Relaxed surfaces of WV6S4Se10 (R3)

Miller indices refer to the conventional cell with roughly a = 8.7 Å, c = 18.9 Å. A slab's termination, or an adsorbate's site, needn't be the most stable one. Unless it was free, the lattice is the bulk crystal's, which may come from another functional.

A (0001) slab (8 S, 20 Se, 12 V and 2 W atoms, net moment 11.7 μB), relaxed in r2SCAN+rVV10 with the first 14 atoms held:
42
Lattice="8.6989 0 0 -4.3494 7.5334 0 0 0 24.2994" pbc="T T F"
S 0 5.022 10.445
S 0.609 1.786 10.474
S -3.107 6.113 10.474
S 2.498 7.168 10.474
Se 3.744 0.692 10.611
Se 6.227 2.896 10.611
Se 3.077 3.945 10.611
Se 4.349 2.511 13.71
Se 1.248 3.574 13.688
Se -1.879 4.666 13.688
Se 0.631 6.828 13.688
Se 1.852 0.376 13.765
Se 7.447 1.416 13.765
Se 3.749 5.741 13.765
Se 0.628 1.811 7.37
Se 0 5.022 7.39
Se -3.095 6.085 7.37
Se 2.468 7.172 7.37
Se 3.747 0.716 7.453
Se 6.205 2.886 7.453
Se 3.097 3.931 7.453
W 0 0 9.011
V 5.624 1.06 9.041
V 2.455 2.133 9.041
V -0.593 3.232 9.027
V 4.969 4.341 9.041
V 1.846 5.404 9.027
V -1.254 6.431 9.027
V 3.752 0.721 15.339
V 6.198 2.889 15.339
V 3.098 3.923 15.339
W 0 5.022 15.324
V 0.618 1.825 15.356
V -3.078 6.086 15.356
V 2.46 7.156 15.356
S 4.349 2.511 16.759
S 1.243 3.601 16.788
S -1.853 4.656 16.788
S 0.609 6.81 16.788
Se 1.876 0.387 16.938
Se 7.425 1.431 16.938
Se 3.747 5.715 16.938
